Relaxed structures: Pm-3m VTc(110) on P42/nmc HfO2(100)

3 cells of VTc(110) on 2 of HfO2(100), with [1-11] along [001]; the film is strained by −0.9% and −3.1% in the plane and +1.7% along its normal. The learned potential PET-MAD placed the film on the substrate, for up to three pairs of terminations. DFT then relaxed up to 6 Å on each side of the interface, with the rest of the substrate held and the rest of the film rigid, and the same atoms of each slab alone.

The interface (22 Hf, 44 O, 18 Tc and 18 V atoms), relaxed in r2SCAN+rVV10:
102
Lattice="0 5.1523 0 -7.1284 0 0 0 0 44.8" pbc="T T F"
O -5.346 0.911 6.864
O -1.782 0.911 6.864
O -5.348 3.343 6.93
O -1.783 3.343 6.93
Hf -3.565 2.046 7.204
Hf -0.001 2.046 7.204
Hf -5.346 4.676 8.469
Hf -1.782 4.676 8.469
O -7.127 0.693 8.716
O -3.563 0.693 8.716
O -3.565 3.313 8.763
O -0.001 3.313 8.763
O -5.348 4.135 10.529
O -1.784 4.135 10.529
O -5.346 1.568 10.685
O -1.782 1.568 10.685
Hf -7.126 2.522 10.696
Hf -3.562 2.522 10.696
Hf -5.346 0 12.369
Hf -1.782 0 12.369
O -3.564 1.038 12.369
O 0 1.038 12.369
O -3.564 3.615 12.369
O 0 3.615 12.369
O -5.346 1.538 14.151
O -1.782 1.538 14.151
Hf -3.564 2.576 14.151
Hf 0 2.576 14.151
O -5.346 4.114 14.151
O -1.782 4.114 14.151
Hf -5.346 0 15.933
Hf -1.782 0 15.933
O -3.564 1.038 15.933
O 0 1.038 15.933
O -3.564 3.615 15.933
O 0 3.615 15.933
O -5.346 1.538 17.715
O -1.782 1.538 17.715
Hf -3.564 2.576 17.715
Hf 0 2.576 17.715
O -5.346 4.114 17.715
O -1.782 4.114 17.715
Hf -5.346 0 19.497
Hf -1.782 0 19.497
O -3.564 1.038 19.497
O 0 1.038 19.497
O -3.564 3.615 19.497
O 0 3.615 19.497
O -1.788 1.533 21.198
O -5.378 4.112 21.203
Hf -7.105 2.603 21.302
Hf -3.56 2.603 21.278
O -1.762 4.06 21.305
O -5.32 1.509 21.505
O -6.933 3.772 23.041
O -3.753 3.776 22.98
Hf -1.768 5.035 23.066
Hf -5.337 0.023 23.197
O -0.2 1.174 23.227
O -3.322 1.166 23.327
O -1.808 3.701 24.545
O -5.361 1.377 24.801
Hf -7.029 2.646 24.834
Hf -3.658 2.67 24.822
O -5.292 3.934 25.02
O -1.346 1.555 25.987
V -5.223 3.805 27.138
Tc -5.171 1.247 27.183
V -0.504 0.298 27.326
V -2.819 1.978 27.401
Tc -0.458 2.963 27.446
Tc -2.855 4.506 27.382
V -4.035 0.303 29.412
V -6.384 2.041 29.424
Tc -4.039 2.879 29.443
Tc -6.377 4.638 29.421
Tc -1.635 1.166 29.476
V -1.661 3.766 29.486
V -0.451 0.329 31.604
Tc -5.206 1.181 31.599
V -2.844 2.041 31.603
Tc -0.451 2.904 31.6
V -5.209 3.762 31.583
Tc -2.836 4.614 31.6
V -4.021 0.326 33.748
V -6.397 2.044 33.748
V -1.645 3.761 33.748
Tc -1.645 1.184 33.757
Tc -4.021 2.901 33.757
Tc -6.397 4.619 33.757
V -0.456 0.327 35.888
Tc -5.209 1.185 35.88
V -2.832 2.044 35.888
Tc -0.456 2.902 35.88
V -5.208 3.762 35.888
Tc -2.832 4.62 35.88
Tc -1.639 1.183 37.94
Tc -4.015 2.9 37.94
Tc -6.391 4.618 37.94
V -4.013 0.324 37.979
V -6.39 2.042 37.979
V -1.637 3.759 37.979

The strained slab of Pm-3m VTc(110) alone (18 Tc and 18 V atoms), relaxed in r2SCAN+rVV10:
36
Lattice="0 5.1523 0 -7.1284 0 0 0 0 24" pbc="T T F"
V -0.46 0.301 6.664
Tc -5.212 1.16 6.677
V -2.836 2.019 6.664
Tc -0.459 2.878 6.676
V -5.212 3.736 6.664
Tc -2.836 4.595 6.676
V -4.025 0.302 8.751
Tc -1.648 1.161 8.761
V -6.401 2.02 8.751
Tc -4.024 2.878 8.761
V -1.649 3.737 8.751
Tc -6.401 4.596 8.762
V -0.461 0.302 10.914
Tc -5.213 1.161 10.906
V -2.837 2.02 10.913
Tc -0.46 2.878 10.906
V -5.213 3.737 10.914
Tc -2.836 4.595 10.906
V -4.025 0.302 13.061
Tc -1.648 1.16 13.07
V -6.401 2.02 13.061
Tc -4.024 2.877 13.07
V -1.649 3.737 13.061
Tc -6.401 4.595 13.07
V -0.459 0.303 15.201
Tc -5.212 1.161 15.193
V -2.835 2.02 15.201
Tc -0.46 2.878 15.193
V -5.211 3.738 15.201
Tc -2.836 4.596 15.193
V -4.017 0.3 17.292
Tc -1.642 1.159 17.253
V -6.393 2.018 17.292
Tc -4.019 2.877 17.253
V -1.641 3.735 17.292
Tc -6.395 4.594 17.253
